Relaxed structures from a DFT study of HCl adsorbed on bare cubic TaN(100), distorted

They can include metastable forms and reference structures, such as a clean host or a free molecule. Learned potentials proposed many of the starting structures, and made any amorphous part.

A slab (ClHN48Ta48), relaxed in r2SCAN+rVV10 with the first 32 atoms held:
98
Lattice="12.4087 0 0 0 12.4087 0 0 0 22" pbc="T T F"
N 0 0 5
N 3.102 0 5
N 6.204 0 5
N 9.306 0 5
Ta 1.551 1.551 5
Ta 4.653 1.551 5
Ta 7.755 1.551 5
Ta 10.858 1.551 5
N 0 3.102 5
N 3.102 3.102 5
N 6.204 3.102 5
N 9.306 3.102 5
Ta 1.551 4.653 5
Ta 4.653 4.653 5
Ta 7.755 4.653 5
Ta 10.858 4.653 5
N 0 6.204 5
N 3.102 6.204 5
N 6.204 6.204 5
N 9.306 6.204 5
Ta 1.551 7.755 5
Ta 4.653 7.755 5
Ta 7.755 7.755 5
Ta 10.858 7.755 5
N 0 9.306 5
N 3.102 9.306 5
N 6.204 9.306 5
N 9.306 9.306 5
Ta 1.551 10.858 5
Ta 4.653 10.858 5
Ta 7.755 10.858 5
Ta 10.858 10.858 5
Ta 9.143 0.054 7.117
N 4.61 1.341 7.131
N 1.613 1.72 7.104
N 7.766 1.763 7.122
Ta 3.284 3.106 7.141
Ta 9.445 3.171 7.123
N 1.604 4.499 7.112
N 7.694 4.467 7.087
N 4.645 4.854 7.104
Ta 9.174 6.123 7.144
Ta 2.92 6.229 7.14
N 10.835 7.56 7.129
N 7.847 7.88 7.122
N 1.584 7.963 7.103
Ta 3.314 9.295 7.108
Ta 9.494 9.31 7.13
N 1.571 10.673 7.111
N 7.819 10.715 7.112
N 10.835 11.065 7.131
Ta 2.904 12.396 7.148
Ta 0.13 0.022 7.206
Ta 6.331 0.001 7.229
N 10.828 1.431 7.154
Ta 6.051 3.092 7.23
Ta 12.344 3.111 7.232
N 10.915 4.827 7.157
Ta 0.155 6.21 7.217
Ta 6.329 6.237 7.247
N 4.654 7.591 7.163
Ta 6.143 9.285 7.237
Ta 12.306 9.312 7.23
N 4.652 11.024 7.163
Ta 7.66 1.477 9.211
Ta 1.443 1.636 9.225
Ta 4.749 1.595 9.218
Ta 1.449 4.57 9.234
Ta 4.749 4.575 9.204
Ta 7.719 4.712 9.193
Ta 1.466 7.773 9.205
Ta 7.635 7.85 9.246
Ta 10.963 7.849 9.227
Ta 1.45 10.841 9.208
Ta 7.661 10.817 9.228
Ta 10.96 10.769 9.227
Ta 11.009 1.68 9.255
Ta 11.016 4.544 9.26
N 3.091 6.2 9.275
N 9.293 6.237 9.336
N 3.103 9.338 9.324
Ta 4.792 10.767 9.258
N 3.091 12.395 9.32
N 9.284 12.394 9.319
N 3.129 3.095 9.434
N 9.326 3.098 9.376
Ta 4.761 7.829 9.43
N 9.326 9.315 9.425
N 12.371 0.012 9.567
N 6.285 3.1 9.641
N 6.193 6.191 9.561
N 12.387 6.203 9.571
N 6.161 12.396 9.656
N 0.05 9.309 9.778
N 0.03 3.105 9.982
N 6.295 9.387 10.239
H 6.249 9.38 11.267
Cl 4.334 7.675 11.808

A slab (ClHN48Ta48), relaxed in r2SCAN+rVV10 with the first 32 atoms held:
98
Lattice="12.4087 0 0 0 12.4087 0 0 0 22" pbc="T T F"
N 0 0 5
N 3.102 0 5
N 6.204 0 5
N 9.306 0 5
Ta 1.551 1.551 5
Ta 4.653 1.551 5
Ta 7.755 1.551 5
Ta 10.858 1.551 5
N 0 3.102 5
N 3.102 3.102 5
N 6.204 3.102 5
N 9.306 3.102 5
Ta 1.551 4.653 5
Ta 4.653 4.653 5
Ta 7.755 4.653 5
Ta 10.858 4.653 5
N 0 6.204 5
N 3.102 6.204 5
N 6.204 6.204 5
N 9.306 6.204 5
Ta 1.551 7.755 5
Ta 4.653 7.755 5
Ta 7.755 7.755 5
Ta 10.858 7.755 5
N 0 9.306 5
N 3.102 9.306 5
N 6.204 9.306 5
N 9.306 9.306 5
Ta 1.551 10.858 5
Ta 4.653 10.858 5
Ta 7.755 10.858 5
Ta 10.858 10.858 5
Ta 9.14 0.019 7.13
N 4.632 1.354 7.118
N 1.615 1.72 7.106
N 7.775 1.749 7.114
Ta 3.289 3.105 7.141
Ta 9.472 3.136 7.111
N 1.603 4.489 7.103
N 7.742 4.462 7.119
N 4.623 4.856 7.119
Ta 2.901 6.221 7.149
Ta 9.167 6.15 7.132
N 4.641 7.583 7.14
N 10.838 7.57 7.143
N 7.829 7.888 7.119
N 1.592 7.954 7.108
Ta 3.3 9.315 7.122
Ta 9.486 9.321 7.123
N 1.583 10.68 7.11
N 7.805 10.713 7.112
N 10.854 11.059 7.124
Ta 0.14 0.017 7.203
N 10.84 1.404 7.151
Ta 6.066 3.103 7.228
Ta 12.336 3.103 7.226
N 10.886 4.827 7.162
Ta 0.147 6.209 7.205
Ta 6.327 6.208 7.242
Ta 6.17 9.324 7.231
Ta 12.32 9.311 7.225
N 4.665 11.034 7.16
Ta 2.916 12.398 7.15
Ta 6.353 12.398 7.256
Ta 7.671 1.459 9.205
Ta 1.446 1.639 9.223
Ta 4.738 1.621 9.21
Ta 1.454 4.569 9.225
Ta 4.758 4.616 9.214
Ta 7.672 4.741 9.214
Ta 1.448 7.82 9.219
Ta 4.747 7.805 9.236
Ta 7.623 7.812 9.243
Ta 10.977 7.85 9.238
Ta 1.443 10.8 9.218
Ta 10.964 10.752 9.228
N 9.318 0.008 9.272
Ta 11.017 1.671 9.253
N 9.337 3.105 9.348
Ta 11.022 4.534 9.258
N 3.096 6.218 9.325
N 9.281 6.232 9.324
Ta 4.774 10.767 9.259
N 3.094 12.394 9.311
N 3.135 3.109 9.435
N 3.116 9.308 9.414
N 9.328 9.284 9.367
Ta 7.663 10.814 9.407
N 12.385 0.001 9.547
N 6.109 0.007 9.595
N 6.283 3.102 9.64
N 12.391 6.205 9.56
N 6.158 6.216 9.675
N 0.026 9.308 9.862
N 0.037 3.105 9.974
N 6.121 9.232 10.221
H 6.135 9.254 11.251
Cl 8.022 11.018 11.795

A slab (ClHN48Ta48), relaxed in r2SCAN+rVV10 with the first 32 atoms held:
98
Lattice="12.4087 0 0 0 12.4087 0 0 0 22" pbc="T T F"
N 0 0 5
N 3.102 0 5
N 6.204 0 5
N 9.306 0 5
Ta 1.551 1.551 5
Ta 4.653 1.551 5
Ta 7.755 1.551 5
Ta 10.858 1.551 5
N 0 3.102 5
N 3.102 3.102 5
N 6.204 3.102 5
N 9.306 3.102 5
Ta 1.551 4.653 5
Ta 4.653 4.653 5
Ta 7.755 4.653 5
Ta 10.858 4.653 5
N 0 6.204 5
N 3.102 6.204 5
N 6.204 6.204 5
N 9.306 6.204 5
Ta 1.551 7.755 5
Ta 4.653 7.755 5
Ta 7.755 7.755 5
Ta 10.858 7.755 5
N 0 9.306 5
N 3.102 9.306 5
N 6.204 9.306 5
N 9.306 9.306 5
Ta 1.551 10.858 5
Ta 4.653 10.858 5
Ta 7.755 10.858 5
Ta 10.858 10.858 5
Ta 9.175 0.026 7.115
N 4.623 1.357 7.105
N 10.873 1.382 7.14
N 1.575 1.736 7.094
N 7.758 1.732 7.147
Ta 9.452 3.087 7.108
N 1.601 4.458 7.112
N 7.767 4.499 7.145
N 4.586 4.822 7.12
N 10.843 4.824 7.148
Ta 9.17 6.219 7.115
N 4.603 7.586 7.117
N 10.86 7.583 7.146
N 1.597 7.951 7.096
Ta 9.453 9.302 7.109
N 1.598 10.676 7.1
N 7.783 10.704 7.139
N 10.845 11.027 7.141
N 4.614 11.055 7.101
Ta 2.893 0.008 7.161
Ta 6.299 0.008 7.24
Ta 3.308 3.07 7.152
Ta 6.053 3.105 7.194
Ta 12.318 3.108 7.241
Ta 0.151 6.2 7.199
Ta 2.887 6.206 7.158
N 7.751 7.923 7.165
Ta 3.33 9.318 7.153
Ta 6.048 9.308 7.19
Ta 12.324 9.307 7.234
Ta 0.158 12.403 7.206
Ta 6.248 6.231 7.252
Ta 7.631 1.448 9.245
Ta 4.771 1.49 9.225
Ta 1.44 1.608 9.214
Ta 10.975 1.664 9.236
Ta 10.982 4.547 9.243
Ta 1.436 4.58 9.224
Ta 7.657 4.739 9.224
Ta 4.787 4.76 9.233
Ta 1.437 7.82 9.217
Ta 10.982 7.867 9.243
Ta 10.982 10.743 9.236
Ta 1.427 10.79 9.219
Ta 4.776 10.937 9.218
Ta 7.637 10.983 9.235
N 3.143 3.125 9.346
N 9.306 3.112 9.349
N 3.054 6.19 9.336
Ta 7.626 7.645 9.251
N 3.117 9.321 9.285
N 9.315 9.298 9.339
N 9.305 0.006 9.356
N 9.309 6.207 9.354
Ta 4.763 7.664 9.412
N 3.071 12.407 9.374
N 6.266 9.327 9.501
N 12.369 0.003 9.555
N 6.237 3.103 9.559
N 12.373 6.199 9.552
N 6.182 0.006 9.9
N 0.031 3.094 9.885
N 0.032 9.306 9.895
N 6.29 6.133 10.22
H 6.283 6.151 11.251
Cl 4.415 7.89 11.796

A slab (ClHN48Ta48), relaxed in r2SCAN+rVV10 with the first 32 atoms held:
98
Lattice="12.4087 0 0 0 12.4087 0 0 0 22" pbc="T T F"
N 0 0 5
N 3.102 0 5
N 6.204 0 5
N 9.306 0 5
Ta 1.551 1.551 5
Ta 4.653 1.551 5
Ta 7.755 1.551 5
Ta 10.858 1.551 5
N 0 3.102 5
N 3.102 3.102 5
N 6.204 3.102 5
N 9.306 3.102 5
Ta 1.551 4.653 5
Ta 4.653 4.653 5
Ta 7.755 4.653 5
Ta 10.858 4.653 5
N 0 6.204 5
N 3.102 6.204 5
N 6.204 6.204 5
N 9.306 6.204 5
Ta 1.551 7.755 5
Ta 4.653 7.755 5
Ta 7.755 7.755 5
Ta 10.858 7.755 5
N 0 9.306 5
N 3.102 9.306 5
N 6.204 9.306 5
N 9.306 9.306 5
Ta 1.551 10.858 5
Ta 4.653 10.858 5
Ta 7.755 10.858 5
Ta 10.858 10.858 5
Ta 9.148 0.02 7.113
N 4.611 1.37 7.104
N 1.614 1.732 7.101
N 7.747 1.737 7.139
Ta 9.452 3.094 7.112
N 1.611 4.474 7.098
N 7.781 4.492 7.13
N 4.6 4.861 7.101
Ta 9.181 6.218 7.101
N 4.616 7.575 7.103
N 7.752 7.925 7.12
N 1.556 7.967 7.101
Ta 9.453 9.278 7.112
N 1.563 10.656 7.106
N 7.774 10.688 7.135
N 4.605 11.039 7.107
N 10.826 11.03 7.135
Ta 2.896 12.398 7.144
Ta 6.29 0 7.225
N 10.851 1.376 7.156
Ta 3.326 3.111 7.157
Ta 6.061 3.113 7.187
Ta 12.332 3.09 7.213
N 10.841 4.817 7.159
Ta 0.146 6.21 7.205
Ta 2.893 6.229 7.156
Ta 6.296 6.203 7.222
N 10.852 7.574 7.172
Ta 3.304 9.307 7.152
Ta 6.052 9.316 7.181
Ta 0.139 12.407 7.213
Ta 12.266 9.295 7.265
Ta 7.638 1.436 9.234
Ta 4.772 1.466 9.227
Ta 1.443 1.62 9.225
Ta 1.45 4.545 9.215
Ta 4.735 4.73 9.216
Ta 7.566 4.71 9.222
Ta 1.482 7.731 9.197
Ta 4.75 7.679 9.213
Ta 7.574 7.679 9.215
Ta 10.959 10.764 9.221
Ta 1.497 10.893 9.199
Ta 4.785 10.933 9.221
Ta 7.638 10.975 9.232
Ta 10.996 1.641 9.254
N 9.325 3.095 9.345
Ta 11.04 4.46 9.251
N 3.149 9.314 9.343
N 9.284 9.325 9.3
N 3.08 0.013 9.4
N 9.303 0.002 9.352
N 3.137 3.089 9.368
N 3.059 6.185 9.407
Ta 10.997 7.925 9.364
N 9.245 6.171 9.527
N 12.376 6.171 9.484
N 6.221 9.315 9.538
N 6.216 3.088 9.551
N 12.379 12.406 9.582
N 0.15 9.36 9.652
N 6.193 0.002 9.921
N 6.167 6.196 9.893
N 0.054 3.069 9.961
H 9.469 6.237 10.533
Cl 10.723 7.811 11.779

A slab (ClHN48Ta48), relaxed in r2SCAN+rVV10 with the first 32 atoms held:
98
Lattice="12.4087 0 0 0 12.4087 0 0 0 22" pbc="T T F"
N 0 0 5
N 3.102 0 5
N 6.204 0 5
N 9.306 0 5
Ta 1.551 1.551 5
Ta 4.653 1.551 5
Ta 7.755 1.551 5
Ta 10.858 1.551 5
N 0 3.102 5
N 3.102 3.102 5
N 6.204 3.102 5
N 9.306 3.102 5
Ta 1.551 4.653 5
Ta 4.653 4.653 5
Ta 7.755 4.653 5
Ta 10.858 4.653 5
N 0 6.204 5
N 3.102 6.204 5
N 6.204 6.204 5
N 9.306 6.204 5
Ta 1.551 7.755 5
Ta 4.653 7.755 5
Ta 7.755 7.755 5
Ta 10.858 7.755 5
N 0 9.306 5
N 3.102 9.306 5
N 6.204 9.306 5
N 9.306 9.306 5
Ta 1.551 10.858 5
Ta 4.653 10.858 5
Ta 7.755 10.858 5
Ta 10.858 10.858 5
N 4.628 1.356 7.097
N 1.578 1.742 7.094
N 7.777 1.714 7.127
Ta 3.309 3.074 7.15
Ta 9.448 3.124 7.104
N 1.596 4.464 7.105
N 4.589 4.82 7.135
N 10.861 4.839 7.136
Ta 9.155 6.198 7.114
N 4.59 7.592 7.112
N 10.848 7.592 7.143
N 1.607 7.956 7.105
Ta 9.452 9.322 7.112
Ta 3.309 9.351 7.14
N 1.581 10.688 7.096
N 10.868 11.031 7.142
N 4.623 11.064 7.109
Ta 9.172 12.39 7.116
Ta 0.152 0.009 7.21
Ta 2.899 0.012 7.165
N 10.843 1.388 7.151
Ta 6.056 3.115 7.187
Ta 12.315 3.107 7.234
N 7.753 4.503 7.166
Ta 0.149 6.214 7.201
Ta 2.885 6.208 7.159
N 7.759 7.917 7.158
Ta 6.057 9.312 7.191
Ta 12.32 9.306 7.235
N 7.764 10.679 7.155
Ta 6.307 12.402 7.237
Ta 6.289 6.187 7.257
Ta 7.632 1.435 9.228
Ta 4.76 1.474 9.21
Ta 1.442 1.611 9.214
Ta 10.987 1.663 9.242
Ta 10.979 4.542 9.234
Ta 1.441 4.592 9.22
Ta 4.796 4.786 9.242
Ta 7.624 7.649 9.247
Ta 4.752 7.686 9.219
Ta 1.435 7.822 9.222
Ta 10.979 7.864 9.238
Ta 10.977 10.745 9.236
Ta 1.435 10.797 9.216
Ta 4.764 10.923 9.223
Ta 7.627 10.966 9.249
N 3.144 3.125 9.338
N 9.321 3.092 9.291
N 9.321 6.224 9.302
N 3.136 9.292 9.349
N 9.309 9.298 9.342
N 9.299 -0.001 9.354
Ta 7.652 4.77 9.435
N 3.062 6.21 9.387
N 3.066 12.406 9.39
N 6.213 3.096 9.473
N 12.373 0.001 9.562
N 12.372 6.206 9.556
N 6.232 9.315 9.564
N 6.171 0.003 9.886
N 0.04 3.1 9.88
N 0.032 9.311 9.889
N 6.132 6.301 10.241
H 6.178 6.3 11.269
Cl 8.028 4.558 11.812

A slab (ClHN48Ta48), relaxed in r2SCAN+rVV10 with the first 32 atoms held:
98
Lattice="12.4087 0 0 0 12.4087 0 0 0 22" pbc="T T F"
N 0 0 5
N 3.102 0 5
N 6.204 0 5
N 9.306 0 5
Ta 1.551 1.551 5
Ta 4.653 1.551 5
Ta 7.755 1.551 5
Ta 10.858 1.551 5
N 0 3.102 5
N 3.102 3.102 5
N 6.204 3.102 5
N 9.306 3.102 5
Ta 1.551 4.653 5
Ta 4.653 4.653 5
Ta 7.755 4.653 5
Ta 10.858 4.653 5
N 0 6.204 5
N 3.102 6.204 5
N 6.204 6.204 5
N 9.306 6.204 5
Ta 1.551 7.755 5
Ta 4.653 7.755 5
Ta 7.755 7.755 5
Ta 10.858 7.755 5
N 0 9.306 5
N 3.102 9.306 5
N 6.204 9.306 5
N 9.306 9.306 5
Ta 1.551 10.858 5
Ta 4.653 10.858 5
Ta 7.755 10.858 5
Ta 10.858 10.858 5
N 4.613 1.354 7.102
N 10.844 1.38 7.141
N 1.598 1.733 7.1
N 7.784 1.705 7.14
Ta 9.454 3.107 7.109
N 1.596 4.458 7.096
N 4.604 4.822 7.116
N 10.86 4.826 7.147
Ta 9.171 6.192 7.116
N 4.586 7.586 7.12
N 10.844 7.583 7.147
N 7.765 7.911 7.147
N 1.601 7.95 7.112
Ta 9.451 9.319 7.108
N 1.575 10.672 7.093
N 7.758 10.676 7.148
N 10.872 11.025 7.139
N 4.623 11.053 7.105
Ta 9.174 12.382 7.115
Ta 0.158 0.005 7.205
Ta 3.33 3.091 7.153
Ta 6.049 3.1 7.192
Ta 12.323 3.102 7.233
N 7.752 4.486 7.164
Ta 0.151 6.207 7.199
Ta 2.887 6.203 7.158
Ta 3.308 9.339 7.152
Ta 6.052 9.305 7.194
Ta 12.317 9.3 7.241
Ta 2.893 12.4 7.161
Ta 6.299 12.401 7.239
Ta 6.249 6.178 7.251
Ta 7.637 1.425 9.235
Ta 4.776 1.472 9.219
Ta 1.425 1.62 9.22
Ta 10.982 1.666 9.236
Ta 10.983 4.542 9.244
Ta 1.436 4.587 9.218
Ta 4.788 7.649 9.233
Ta 7.656 7.669 9.224
Ta 1.437 7.827 9.224
Ta 10.982 7.861 9.243
Ta 10.974 10.744 9.236
Ta 1.44 10.8 9.213
Ta 4.77 10.917 9.224
Ta 7.632 10.96 9.244
N 3.115 3.087 9.286
N 9.316 3.111 9.338
Ta 7.627 4.764 9.251
N 3.054 6.217 9.336
N 3.143 9.284 9.346
N 3.07 0.002 9.373
Ta 4.761 4.743 9.413
N 9.31 6.201 9.354
N 9.306 9.296 9.35
N 9.305 12.402 9.355
N 6.266 3.082 9.502
N 12.373 6.209 9.553
N 6.238 9.305 9.559
N 12.369 12.405 9.554
N 0.031 3.102 9.899
N 0.031 9.314 9.883
N 6.181 12.4 9.898
N 6.289 6.273 10.219
H 6.286 6.258 11.249
Cl 4.414 4.522 11.798

A slab (ClHN48Ta48), relaxed in r2SCAN+rVV10 with the first 32 atoms held:
98
Lattice="12.4087 0 0 0 12.4087 0 0 0 22" pbc="T T F"
N 0 0 5
N 3.102 0 5
N 6.204 0 5
N 9.306 0 5
Ta 1.551 1.551 5
Ta 4.653 1.551 5
Ta 7.755 1.551 5
Ta 10.858 1.551 5
N 0 3.102 5
N 3.102 3.102 5
N 6.204 3.102 5
N 9.306 3.102 5
Ta 1.551 4.653 5
Ta 4.653 4.653 5
Ta 7.755 4.653 5
Ta 10.858 4.653 5
N 0 6.204 5
N 3.102 6.204 5
N 6.204 6.204 5
N 9.306 6.204 5
Ta 1.551 7.755 5
Ta 4.653 7.755 5
Ta 7.755 7.755 5
Ta 10.858 7.755 5
N 0 9.306 5
N 3.102 9.306 5
N 6.204 9.306 5
N 9.306 9.306 5
Ta 1.551 10.858 5
Ta 4.653 10.858 5
Ta 7.755 10.858 5
Ta 10.858 10.858 5
Ta 2.895 0.044 7.141
Ta 9.162 0.018 7.113
N 4.623 1.381 7.096
N 7.743 1.725 7.142
N 1.581 1.757 7.108
Ta 9.44 3.081 7.116
N 1.577 4.458 7.098
N 4.625 4.843 7.094
N 10.835 4.815 7.127
Ta 2.894 6.176 7.15
Ta 9.165 6.226 7.104
N 4.607 7.566 7.105
N 1.614 7.922 7.134
N 7.751 7.941 7.136
Ta 9.457 9.299 7.113
N 1.614 10.693 7.112
N 7.766 10.695 7.142
N 4.598 11.058 7.104
Ta 0.148 0.005 7.191
Ta 6.293 -0.001 7.236
N 10.851 1.372 7.154
Ta 3.305 3.113 7.165
Ta 6.051 3.111 7.21
Ta 12.307 3.095 7.237
N 7.77 4.49 7.151
Ta 0.148 6.216 7.187
Ta 6.297 6.209 7.233
N 10.86 7.605 7.166
Ta 3.319 9.311 7.159
Ta 6.055 9.316 7.201
N 10.853 11.018 7.158
Ta 12.323 9.288 7.257
Ta 7.636 1.439 9.236
Ta 4.768 1.49 9.216
Ta 1.439 1.616 9.223
Ta 10.986 1.658 9.249
Ta 10.981 4.536 9.228
Ta 1.442 4.573 9.211
Ta 4.763 4.714 9.214
Ta 7.625 4.766 9.242
Ta 7.634 7.644 9.234
Ta 4.764 7.693 9.22
Ta 1.408 7.887 9.241
Ta 1.452 10.787 9.219
Ta 10.989 10.752 9.247
Ta 4.769 10.923 9.222
Ta 7.634 10.967 9.238
N 3.06 6.226 9.336
N 9.292 6.194 9.291
N 9.293 9.326 9.303
N 3.067 12.394 9.349
N 9.305 12.401 9.343
N 3.138 3.1 9.39
N 9.314 3.1 9.354
Ta 10.96 7.871 9.435
N 3.142 9.312 9.387
N 12.4 6.197 9.473
N 12.381 0.008 9.564
N 6.239 3.103 9.562
N 6.241 9.308 9.556
N 6.172 0.004 9.887
N 0.031 3.103 9.889
N 6.164 6.203 9.882
N 0.072 9.402 10.241
H 0.026 9.402 11.269
Cl 10.584 7.659 11.813

A slab (ClHN48Ta48), relaxed in r2SCAN+rVV10 with the first 32 atoms held:
98
Lattice="12.4087 0 0 0 12.4087 0 0 0 22" pbc="T T F"
N 0 0 5
N 3.102 0 5
N 6.204 0 5
N 9.306 0 5
Ta 1.551 1.551 5
Ta 4.653 1.551 5
Ta 7.755 1.551 5
Ta 10.858 1.551 5
N 0 3.102 5
N 3.102 3.102 5
N 6.204 3.102 5
N 9.306 3.102 5
Ta 1.551 4.653 5
Ta 4.653 4.653 5
Ta 7.755 4.653 5
Ta 10.858 4.653 5
N 0 6.204 5
N 3.102 6.204 5
N 6.204 6.204 5
N 9.306 6.204 5
Ta 1.551 7.755 5
Ta 4.653 7.755 5
Ta 7.755 7.755 5
Ta 10.858 7.755 5
N 0 9.306 5
N 3.102 9.306 5
N 6.204 9.306 5
N 9.306 9.306 5
Ta 1.551 10.858 5
Ta 4.653 10.858 5
Ta 7.755 10.858 5
Ta 10.858 10.858 5
Ta 2.91 0.001 7.149
N 4.63 1.357 7.119
N 1.603 1.724 7.103
N 7.776 1.746 7.108
Ta 3.291 3.102 7.139
Ta 9.486 3.103 7.11
N 1.603 4.48 7.102
N 7.774 4.458 7.107
N 4.632 4.847 7.12
Ta 2.912 6.203 7.149
N 4.656 7.568 7.118
N 10.857 7.561 7.133
N 1.613 7.935 7.11
Ta 3.313 9.306 7.139
Ta 9.515 9.306 7.08
N 1.613 10.677 7.11
N 4.655 11.044 7.117
N 10.857 11.052 7.133
Ta 0.149 0.006 7.2
Ta 9.147 0.025 7.159
N 10.86 1.381 7.162
Ta 6.076 3.102 7.218
Ta 12.33 3.102 7.224
N 10.861 4.824 7.163
Ta 0.149 6.198 7.202
Ta 6.35 6.207 7.247
Ta 9.148 6.178 7.159
N 7.832 7.898 7.159
Ta 6.191 9.306 7.228
Ta 12.348 9.306 7.205
N 7.831 10.713 7.159
Ta 6.348 12.406 7.246
Ta 7.687 1.465 9.206
Ta 1.467 1.635 9.22
Ta 4.782 1.607 9.218
Ta 1.468 4.574 9.22
Ta 4.782 4.595 9.218
Ta 7.69 4.738 9.206
Ta 1.44 7.837 9.224
Ta 4.716 7.803 9.21
Ta 10.998 7.853 9.221
N 9.392 9.307 9.222
Ta 1.441 10.775 9.224
Ta 4.718 10.81 9.21
Ta 10.998 10.76 9.221
Ta 11.033 1.671 9.262
N 9.354 3.102 9.348
Ta 11.034 4.536 9.263
N 3.105 6.212 9.317
N 9.303 6.241 9.33
N 3.105 12.401 9.314
N 9.303 12.373 9.328
N 3.16 3.101 9.426
Ta 7.629 7.894 9.36
N 3.104 9.307 9.422
Ta 7.629 10.719 9.361
N 12.405 0.007 9.557
N 6.161 6.231 9.647
N 12.405 6.199 9.56
N 6.304 3.102 9.654
N 6.161 12.381 9.652
N 0.025 9.306 9.907
N 0.052 3.104 9.961
N 5.97 9.306 10.155
H 5.983 9.307 11.183
Cl 8.243 9.307 11.751

A slab (ClHN48Ta48), relaxed in r2SCAN+rVV10 with the first 32 atoms held:
98
Lattice="12.4087 0 0 0 12.4087 0 0 0 22" pbc="T T F"
N 0 0 5
N 3.102 0 5
N 6.204 0 5
N 9.306 0 5
Ta 1.551 1.551 5
Ta 4.653 1.551 5
Ta 7.755 1.551 5
Ta 10.858 1.551 5
N 0 3.102 5
N 3.102 3.102 5
N 6.204 3.102 5
N 9.306 3.102 5
Ta 1.551 4.653 5
Ta 4.653 4.653 5
Ta 7.755 4.653 5
Ta 10.858 4.653 5
N 0 6.204 5
N 3.102 6.204 5
N 6.204 6.204 5
N 9.306 6.204 5
Ta 1.551 7.755 5
Ta 4.653 7.755 5
Ta 7.755 7.755 5
Ta 10.858 7.755 5
N 0 9.306 5
N 3.102 9.306 5
N 6.204 9.306 5
N 9.306 9.306 5
Ta 1.551 10.858 5
Ta 4.653 10.858 5
Ta 7.755 10.858 5
Ta 10.858 10.858 5
Ta 2.988 0.062 7.13
N 4.703 1.405 7.056
N 10.811 1.386 7.115
N 1.515 1.733 7.138
N 7.745 1.768 7.086
Ta 3.234 3.06 7.134
N 1.559 4.488 7.14
N 7.748 4.46 7.107
N 4.619 4.82 7.122
N 10.809 4.848 7.101
Ta 2.94 6.22 7.112
Ta 9.076 6.187 7.148
N 4.637 7.587 7.144
N 10.815 7.577 7.1
N 1.552 7.943 7.141
N 7.812 7.945 7.102
Ta 3.248 9.311 7.111
N 1.581 10.726 7.144
N 7.814 10.674 7.111
N 4.641 11.035 7.143
N 10.805 11.06 7.104
Ta 0.076 0.011 7.238
Ta 6.351 0.016 7.228
Ta 9.098 0.026 7.154
Ta 9.492 3.118 7.151
Ta 12.244 3.113 7.192
Ta 0.084 6.21 7.23
Ta 6.356 6.201 7.201
Ta 6.119 9.306 7.223
Ta 9.534 9.319 7.157
Ta 12.266 9.324 7.19
Ta 6.066 3.117 7.318
Ta 1.423 1.451 9.243
Ta 7.701 1.478 9.196
Ta 10.976 1.475 9.229
Ta 4.746 4.552 9.221
Ta 10.973 4.733 9.218
Ta 1.424 4.768 9.235
Ta 1.425 7.653 9.236
Ta 10.972 7.689 9.214
Ta 7.631 7.822 9.219
Ta 4.769 7.869 9.239
Ta 4.779 10.732 9.245
Ta 7.634 10.759 9.226
Ta 10.97 10.949 9.225
Ta 1.429 10.984 9.242
N 3.053 3.124 9.347
N 9.346 3.092 9.303
N 3.08 6.217 9.348
N 9.299 6.246 9.316
N 3.104 9.308 9.348
Ta 4.682 1.627 9.399
Ta 7.656 4.627 9.373
N 9.34 9.303 9.355
N 3.088 12.397 9.364
N 9.276 12.381 9.416
N 0.014 3.104 9.54
N 6.131 6.225 9.506
N 0.035 9.326 9.538
N 6.165 12.378 9.541
N 6.27 3.041 9.6
N 12.389 0.004 9.924
N 12.381 6.216 9.892
N 6.224 9.294 9.921
H 4.571 1.703 11.178
Cl 7.892 4.733 11.753

A slab (ClHN48Ta48), relaxed in r2SCAN+rVV10 with the first 32 atoms held:
98
Lattice="12.4087 0 0 0 12.4087 0 0 0 22" pbc="T T F"
N 0 0 5
N 3.102 0 5
N 6.204 0 5
N 9.306 0 5
Ta 1.551 1.551 5
Ta 4.653 1.551 5
Ta 7.755 1.551 5
Ta 10.858 1.551 5
N 0 3.102 5
N 3.102 3.102 5
N 6.204 3.102 5
N 9.306 3.102 5
Ta 1.551 4.653 5
Ta 4.653 4.653 5
Ta 7.755 4.653 5
Ta 10.858 4.653 5
N 0 6.204 5
N 3.102 6.204 5
N 6.204 6.204 5
N 9.306 6.204 5
Ta 1.551 7.755 5
Ta 4.653 7.755 5
Ta 7.755 7.755 5
Ta 10.858 7.755 5
N 0 9.306 5
N 3.102 9.306 5
N 6.204 9.306 5
N 9.306 9.306 5
Ta 1.551 10.858 5
Ta 4.653 10.858 5
Ta 7.755 10.858 5
Ta 10.858 10.858 5
N 10.822 4.849 7.029
N 4.679 1.368 7.146
N 10.931 1.369 7.103
N 1.512 1.74 7.102
N 7.748 1.712 7.144
Ta 6.062 3.103 7.125
N 1.522 4.47 7.099
N 7.745 4.469 7.125
N 4.654 4.819 7.112
Ta 6.359 6.205 7.096
N 10.843 7.548 7.085
N 4.654 7.586 7.117
N 1.505 7.917 7.111
N 7.76 7.925 7.126
Ta 6.074 9.295 7.13
N 1.514 10.661 7.107
N 4.674 11.021 7.148
N 10.931 11.042 7.108
Ta 6.369 12.394 7.117
Ta 3.198 3.092 7.22
Ta 9.458 3.114 7.238
Ta 12.198 3.137 7.176
Ta 0.161 6.179 7.166
Ta 2.946 6.203 7.188
Ta 3.192 9.303 7.23
Ta 9.451 9.301 7.232
Ta 12.215 9.283 7.155
N 7.759 10.678 7.154
Ta 0.238 12.404 7.157
Ta 2.974 12.404 7.18
Ta 9.233 12.403 7.217
Ta 9.132 6.179 7.303
Ta 7.89 1.451 9.242
Ta 10.746 1.476 9.223
Ta 1.669 1.636 9.219
Ta 4.531 1.645 9.24
Ta 4.544 4.53 9.217
Ta 1.691 4.57 9.216
N 6.108 6.196 9.227
Ta 1.678 7.827 9.222
Ta 4.54 7.861 9.221
Ta 10.846 7.866 9.191
Ta 4.529 10.743 9.243
Ta 1.663 10.765 9.226
Ta 10.751 10.943 9.228
N 0.037 -0.001 9.348
N 0.073 6.212 9.341
Ta 7.843 7.581 9.346
Ta 7.89 10.973 9.254
N 6.22 12.405 9.348
N 0.025 3.043 9.395
N 6.183 3.091 9.356
Ta 10.873 4.597 9.377
Ta 7.851 4.854 9.354
N 6.186 9.306 9.366
N 12.397 9.349 9.445
N 9.251 3.117 9.527
N 3.123 6.203 9.523
N 9.541 6.228 9.481
N 3.132 12.397 9.543
N 9.269 9.3 9.571
N 9.341 0.004 9.92
N 3.099 3.089 9.912
N 3.094 9.302 9.909
H 10.966 4.48 11.148
Cl 7.686 6.283 11.606
